Relaxed surfaces of Ti2VO5 (C2/c)

Miller indices refer to the conventional cell with roughly a = 10.1 Å, b = 5.1 Å, c = 7.1 Å, beta = 110.6°. A slab's termination, or an adsorbate's site, needn't be the most stable one. Unless it was free, the lattice is the bulk crystal's, which may come from another functional.

A (100) slab with H2O added as an adsorbate (2 H, 41 O, 16 Ti and 8 V atoms), relaxed in r2SCAN+U with the first 16 atoms held:
67
Lattice="7.0951 0 0 -0.0025 10.2377 0 0 0 24.1288" pbc="T T F"
O 1.308 0.944 6.139
O 4.854 9.297 6.141
V 6.542 0.136 6.424
V 2.992 10.105 6.426
O 6.195 2.114 6.752
O 2.959 2.979 6.764
O 6.502 7.26 6.765
O 2.643 8.125 6.752
Ti 1.164 2.465 7.231
Ti 4.704 7.772 7.23
Ti 4.546 2.538 7.522
Ti 0.993 7.702 7.522
O 0.553 4.191 7.894
O 4.102 6.045 7.896
O 3.946 0.823 7.999
O 0.393 9.417 7.998
O 1.303 1.691 8.904
O 4.848 8.543 8.905
O 4.82 3.457 9.039
O 1.272 6.775 9.034
Ti 0.64 4.967 9.487
Ti 4.188 5.268 9.49
Ti 0.719 0.013 9.637
Ti 4.273 10.227 9.635
O 6.011 0.783 10.044
O 2.445 4.383 9.966
O 5.995 5.853 9.972
O 2.461 9.456 10.04
O 3.527 1.437 10.816
V 1.78 2.574 10.758
O 7.071 3.62 10.815
O 3.526 6.616 10.81
V 5.328 7.663 10.762
O 7.072 8.8 10.825
V 5.268 2.577 10.869
V 1.721 7.657 10.86
O 1.042 0.783 11.597
O 4.597 9.457 11.606
O 4.603 4.386 11.659
O 1.058 5.853 11.664
Ti 6.343 0.007 12.023
Ti 2.784 10.224 11.998
Ti 6.413 4.976 12.133
Ti 2.868 5.258 12.136
O 2.211 3.459 12.583
O 5.793 6.8 12.595
O 5.746 1.691 12.73
O 2.202 8.533 12.712
O 3.099 0.826 13.626
O 6.48 4.208 13.732
O 2.984 6.032 13.727
O 6.68 9.428 13.671
Ti 2.472 2.537 14.103
Ti 6.093 7.712 14.105
Ti 5.861 2.487 14.394
Ti 2.364 7.76 14.379
O 4.062 3.016 14.836
O 0.834 2.128 14.878
O 0.575 7.175 14.879
O 4.442 8.114 14.892
V 4.031 10.097 15.171
V 0.415 0.143 15.391
O 5.666 1 15.527
O 2.195 9.254 15.469
H 0.276 8.046 16.433
O 6.983 8.848 16.855
H 6.106 8.593 17.16

A (100) slab with H2O added as an adsorbate (2 H, 41 O, 16 Ti and 8 V atoms), relaxed in r2SCAN+U with the first 16 atoms held:
67
Lattice="7.0951 0 0 -0.0025 10.2377 0 0 0 24.1288" pbc="T T F"
O 1.308 0.944 6.139
O 4.854 9.297 6.141
V 6.542 0.136 6.424
V 2.992 10.105 6.426
O 6.195 2.114 6.752
O 2.959 2.979 6.764
O 6.502 7.26 6.765
O 2.643 8.125 6.752
Ti 1.164 2.465 7.231
Ti 4.704 7.772 7.23
Ti 4.546 2.538 7.522
Ti 0.993 7.702 7.522
O 0.553 4.191 7.894
O 4.102 6.045 7.896
O 3.946 0.823 7.999
O 0.393 9.417 7.998
O 1.313 1.717 8.91
O 4.854 8.517 8.911
O 4.823 3.476 9.035
O 1.262 6.761 9.035
Ti 0.661 4.952 9.484
Ti 4.16 5.27 9.5
Ti 0.704 0.034 9.624
Ti 4.299 10.217 9.616
O 6.003 0.806 9.98
O 2.451 4.389 9.958
O 6.001 5.814 10.05
O 2.451 9.445 9.987
O 3.539 1.437 10.777
V 1.804 2.592 10.791
O 7.086 3.618 10.845
V 5.341 7.641 10.795
O 7.069 8.799 10.764
V 5.268 2.585 10.876
O 3.523 6.61 10.858
V 1.716 7.66 10.863
O 4.587 9.441 11.54
O 1.044 0.773 11.554
O 4.571 4.392 11.694
O 1.068 5.854 11.68
Ti 2.766 10.192 11.904
Ti 6.353 4.997 12.049
Ti 6.332 10.192 12.028
Ti 2.83 5.312 12.222
O 5.785 1.667 12.707
O 2.249 3.503 12.681
O 5.847 6.769 12.66
O 2.174 8.559 12.707
O 3.13 0.795 13.507
O 6.623 9.391 13.561
O 6.405 4.161 13.81
O 2.922 6.135 13.833
Ti 2.456 2.43 14.141
Ti 5.975 7.551 14.32
Ti 2.414 7.937 14.418
Ti 5.947 2.212 14.469
H 6.123 4.861 14.503
O 4.368 8.419 14.71
O 0.844 1.883 14.848
O 4.009 2.547 15.084
O 0.601 7.735 15.055
V 4.029 0.148 15.151
H 4.59 5.785 15.215
V 0.487 10.013 15.225
O 5.531 5.989 15.325
O 5.794 0.691 15.6
O 2.348 9.492 15.58

A (100) slab with H2O added as an adsorbate (2 H, 41 O, 16 Ti and 8 V atoms), relaxed in r2SCAN+U with the first 16 atoms held:
67
Lattice="7.0951 0 0 -0.0025 10.2377 0 0 0 24.1288" pbc="T T F"
O 1.308 0.944 6.139
O 4.854 9.297 6.141
V 6.542 0.136 6.424
V 2.992 10.105 6.426
O 6.195 2.114 6.752
O 2.959 2.979 6.764
O 6.502 7.26 6.765
O 2.643 8.125 6.752
Ti 1.164 2.465 7.231
Ti 4.704 7.772 7.23
Ti 4.546 2.538 7.522
Ti 0.993 7.702 7.522
O 0.553 4.191 7.894
O 4.102 6.045 7.896
O 3.946 0.823 7.999
O 0.393 9.417 7.998
O 1.304 1.697 8.905
O 4.847 8.533 8.909
O 4.823 3.465 9.035
O 1.272 6.771 9.033
Ti 0.652 4.966 9.481
Ti 4.182 5.265 9.49
Ti 0.707 0.026 9.638
Ti 4.282 10.222 9.631
O 6.005 0.779 10.025
O 2.448 4.385 9.961
O 5.998 5.839 9.996
O 2.454 9.461 10.03
O 3.53 1.44 10.806
V 1.783 2.574 10.764
O 7.078 3.616 10.81
O 3.524 6.616 10.822
V 5.326 7.652 10.775
O 7.066 8.79 10.812
V 5.269 2.576 10.867
V 1.718 7.661 10.86
O 1.035 0.769 11.594
O 4.588 9.446 11.585
O 4.593 4.389 11.674
O 1.065 5.853 11.67
Ti 2.782 10.232 11.977
Ti 6.409 4.966 12.095
Ti 6.341 10.161 12.061
Ti 2.863 5.29 12.157
O 2.22 3.481 12.59
O 5.8 6.776 12.609
O 5.761 1.653 12.703
O 2.174 8.565 12.698
O 3.105 0.846 13.603
O 6.49 4.175 13.726
O 6.598 9.373 13.68
O 2.984 6.06 13.775
Ti 2.5 2.544 14.095
Ti 5.985 7.552 14.22
Ti 5.906 2.407 14.37
Ti 2.33 7.854 14.39
O 4.092 2.99 14.837
H 5.815 5.131 14.85
O 4.323 8.272 14.794
O 0.835 2.095 14.852
H 4.387 5.748 14.931
O 0.584 7.294 14.86
V 0.456 0.127 15.194
V 4.006 10.192 15.217
O 5.303 5.88 15.265
O 5.715 0.954 15.53
O 2.15 9.368 15.491

A (100) slab with H2O added as an adsorbate (2 H, 41 O, 16 Ti and 8 V atoms), relaxed in r2SCAN+U with the first 16 atoms held:
67
Lattice="7.0951 0 0 -0.0025 10.2377 0 0 0 24.1288" pbc="T T F"
O 1.308 0.944 6.139
O 4.854 9.297 6.141
V 6.542 0.136 6.424
V 2.992 10.105 6.426
O 6.195 2.114 6.752
O 2.959 2.979 6.764
O 6.502 7.26 6.765
O 2.643 8.125 6.752
Ti 1.164 2.465 7.231
Ti 4.704 7.772 7.23
Ti 4.546 2.538 7.522
Ti 0.993 7.702 7.522
O 0.553 4.191 7.894
O 4.102 6.045 7.896
O 3.946 0.823 7.999
O 0.393 9.417 7.998
O 1.305 1.702 8.909
O 4.846 8.537 8.906
O 4.819 3.465 9.035
O 1.275 6.77 9.032
Ti 0.635 4.971 9.488
Ti 4.2 5.27 9.482
Ti 0.736 0.014 9.633
Ti 4.252 10.21 9.637
O 6.002 0.776 10.029
O 2.45 4.398 9.996
O 5.996 5.853 9.96
O 2.456 9.458 10.028
O 3.523 1.446 10.817
V 1.781 2.584 10.775
O 7.071 3.62 10.821
O 3.528 6.62 10.811
V 5.326 7.661 10.763
O 7.071 8.795 10.802
V 5.268 2.576 10.86
V 1.717 7.66 10.866
O 1.041 0.789 11.585
O 4.58 9.465 11.596
O 4.612 4.382 11.67
O 1.046 5.845 11.672
Ti 6.331 0.003 11.978
Ti 2.797 0.074 12.06
Ti 2.861 5.271 12.096
Ti 6.409 4.945 12.155
O 2.25 3.46 12.611
O 5.768 6.756 12.587
O 5.727 1.671 12.697
O 2.208 8.582 12.704
O 6.649 9.384 13.601
O 3.051 0.86 13.682
O 2.947 6.06 13.728
O 6.531 4.176 13.772
Ti 6.044 7.687 14.095
Ti 2.442 2.682 14.221
Ti 5.885 2.382 14.39
Ti 2.352 7.828 14.37
O 0.778 1.965 14.797
H 2.285 5.1 14.844
O 0.539 7.238 14.836
O 4.378 8.137 14.85
O 4.137 2.941 14.856
H 0.854 4.494 14.943
V 0.459 0.041 15.216
V 3.999 10.102 15.193
O 1.772 4.356 15.269
O 5.696 0.865 15.486
O 2.163 9.276 15.533

A (100) slab with NH3 added as an adsorbate (3 H, 1 N, 40 O, 16 Ti and 8 V atoms), relaxed in r2SCAN+U with the first 16 atoms held:
68
Lattice="7.0951 0 0 -0.0025 10.2377 0 0 0 24.1288" pbc="T T F"
O 1.308 0.944 6.139
O 4.854 9.297 6.141
V 6.542 0.136 6.424
V 2.992 10.105 6.426
O 6.195 2.114 6.752
O 2.959 2.979 6.764
O 6.502 7.26 6.765
O 2.643 8.125 6.752
Ti 1.164 2.465 7.231
Ti 4.704 7.772 7.23
Ti 4.546 2.538 7.522
Ti 0.993 7.702 7.522
O 0.553 4.191 7.894
O 4.102 6.045 7.896
O 3.946 0.823 7.999
O 0.393 9.417 7.998
O 1.306 1.694 8.904
O 4.847 8.543 8.905
O 4.82 3.458 9.038
O 1.273 6.776 9.035
Ti 0.64 4.967 9.488
Ti 4.187 5.269 9.49
Ti 0.722 0.014 9.634
Ti 4.276 10.227 9.636
O 6.013 0.784 10.038
O 2.446 4.386 9.967
O 5.996 5.853 9.968
O 2.462 9.455 10.042
O 3.529 1.436 10.82
V 1.784 2.577 10.761
O 7.073 3.62 10.815
O 3.526 6.618 10.815
V 5.33 7.663 10.76
O 7.073 8.801 10.817
V 5.269 2.576 10.866
V 1.721 7.657 10.864
O 1.045 0.785 11.594
O 4.599 9.456 11.606
O 4.601 4.386 11.654
O 1.06 5.85 11.665
Ti 6.35 0.008 12.02
Ti 2.785 10.217 11.998
Ti 6.407 4.974 12.134
Ti 2.867 5.265 12.138
O 2.226 3.46 12.588
O 5.789 6.788 12.585
O 5.744 1.691 12.727
O 2.202 8.532 12.721
O 3.085 0.813 13.639
O 6.466 4.199 13.732
O 2.97 6.03 13.74
O 6.69 9.436 13.654
Ti 2.485 2.535 14.104
Ti 6.086 7.716 14.093
Ti 5.877 2.469 14.393
Ti 2.342 7.75 14.388
O 0.828 2.163 14.876
O 4.069 2.986 14.867
O 0.557 7.226 14.868
O 4.444 8.116 14.878
V 4.062 10.082 15.171
V 0.521 0.162 15.377
O 5.707 0.959 15.518
O 2.226 9.235 15.508
N 0.933 0.715 17.461
H 1.277 1.669 17.486
H 1.637 0.115 17.877
H 0.104 0.687 18.044

A (100) slab with NH3 added as an adsorbate (3 H, 1 N, 40 O, 16 Ti and 8 V atoms), relaxed in r2SCAN+U with the first 16 atoms held:
68
Lattice="7.0951 0 0 -0.0025 10.2377 0 0 0 24.1288" pbc="T T F"
O 1.308 0.944 6.139
O 4.854 9.297 6.141
V 6.542 0.136 6.424
V 2.992 10.105 6.426
O 6.195 2.114 6.752
O 2.959 2.979 6.764
O 6.502 7.26 6.765
O 2.643 8.125 6.752
Ti 1.164 2.465 7.231
Ti 4.704 7.772 7.23
Ti 4.546 2.538 7.522
Ti 0.993 7.702 7.522
O 0.553 4.191 7.894
O 4.102 6.045 7.896
O 3.946 0.823 7.999
O 0.393 9.417 7.998
O 1.305 1.695 8.905
O 4.85 8.531 8.912
O 4.823 3.465 9.034
O 1.271 6.773 9.033
Ti 0.648 4.966 9.483
Ti 4.184 5.265 9.489
Ti 0.707 0.026 9.637
Ti 4.284 10.22 9.629
O 6.007 0.775 10.025
O 2.448 4.384 9.961
O 5.995 5.842 9.99
O 2.455 9.463 10.031
O 3.532 1.442 10.804
V 1.782 2.575 10.762
O 7.078 3.614 10.804
O 3.525 6.618 10.817
V 5.327 7.648 10.781
O 7.067 8.787 10.818
V 5.271 2.574 10.862
V 1.72 7.661 10.859
O 1.033 0.77 11.596
O 4.589 9.445 11.587
O 4.598 4.387 11.673
O 1.061 5.854 11.665
Ti 2.785 0.004 11.971
Ti 6.413 4.959 12.108
Ti 6.342 10.154 12.061
Ti 2.865 5.291 12.152
O 2.222 3.479 12.588
O 5.787 6.768 12.631
O 5.758 1.651 12.699
O 2.183 8.572 12.695
O 3.117 0.858 13.599
O 6.516 4.161 13.708
O 6.596 9.365 13.688
O 2.976 6.073 13.751
Ti 2.509 2.551 14.093
Ti 6.003 7.542 14.227
Ti 5.91 2.43 14.351
Ti 2.355 7.852 14.379
O 4.097 3.019 14.844
O 4.342 8.253 14.83
O 0.85 2.112 14.864
O 0.614 7.304 14.874
V 0.474 0.136 15.177
H 4.623 5.414 15.188
V 4.032 10.191 15.196
O 5.729 0.971 15.521
O 2.172 9.378 15.483
H 6.203 5.244 15.611
N 5.433 5.901 15.573
H 5.203 6.22 16.506

A (100) slab (40 O, 16 Ti and 8 V atoms), relaxed in r2SCAN+U with the first 16 atoms held:
64
Lattice="7.0951 0 0 -0.0025 10.2377 0 0 0 24.1288" pbc="T T F"
O 1.308 0.944 6.139
O 4.854 9.297 6.141
V 6.542 0.136 6.424
V 2.992 10.105 6.426
O 6.195 2.114 6.752
O 2.959 2.979 6.764
O 6.502 7.26 6.765
O 2.643 8.125 6.752
Ti 1.164 2.465 7.231
Ti 4.704 7.772 7.23
Ti 4.546 2.538 7.522
Ti 0.993 7.702 7.522
O 0.553 4.191 7.894
O 4.102 6.045 7.896
O 3.946 0.823 7.999
O 0.393 9.417 7.998
O 1.308 1.694 8.905
O 4.849 8.541 8.905
O 4.821 3.458 9.038
O 1.273 6.777 9.035
Ti 0.641 4.967 9.489
Ti 4.189 5.269 9.491
Ti 0.724 0.014 9.632
Ti 4.27 10.223 9.631
O 6.011 0.784 10.035
O 2.448 4.387 9.968
O 5.997 5.851 9.968
O 2.461 9.453 10.036
O 3.532 1.435 10.817
V 1.788 2.578 10.763
O 7.076 3.618 10.815
O 3.527 6.618 10.816
V 5.332 7.658 10.762
O 7.072 8.8 10.812
V 5.271 2.577 10.868
V 1.72 7.658 10.867
O 1.046 0.781 11.591
O 4.592 9.452 11.593
O 4.606 4.384 11.662
O 1.06 5.85 11.662
Ti 6.333 0.012 11.997
Ti 2.783 10.22 11.996
Ti 6.414 4.966 12.14
Ti 2.867 5.27 12.142
O 2.235 3.459 12.596
O 5.783 6.777 12.592
O 5.754 1.694 12.724
O 2.2 8.541 12.725
O 3.112 0.818 13.63
O 6.657 9.412 13.629
O 6.5 4.19 13.734
O 2.956 6.046 13.736
Ti 2.514 2.533 14.107
Ti 6.056 7.698 14.108
Ti 5.9 2.461 14.4
Ti 2.343 7.771 14.4
O 0.863 2.109 14.876
O 4.1 2.969 14.868
O 0.548 7.26 14.868
O 4.409 8.126 14.876
V 0.517 0.126 15.202
V 4.061 10.107 15.205
O 5.751 0.935 15.489
O 2.201 9.296 15.491
